Relaxed crystal structures

Sc3TaN4 (Cmmm), relaxed in PBEsol:
{"group": "Cmmm", "cell": {"a": 6.277, "b": 8.832, "c": 3.117}, "sites": [["Sc", "2a", 0, 0, 0], ["Sc", "4f", 0.25, 0.25, 0.5], ["Ta", "2b", 0.5, 0, 0], ["N", "4h", 0.2571, 0, 0.5], ["N", "4i", 0, 0.2558, 0]]}
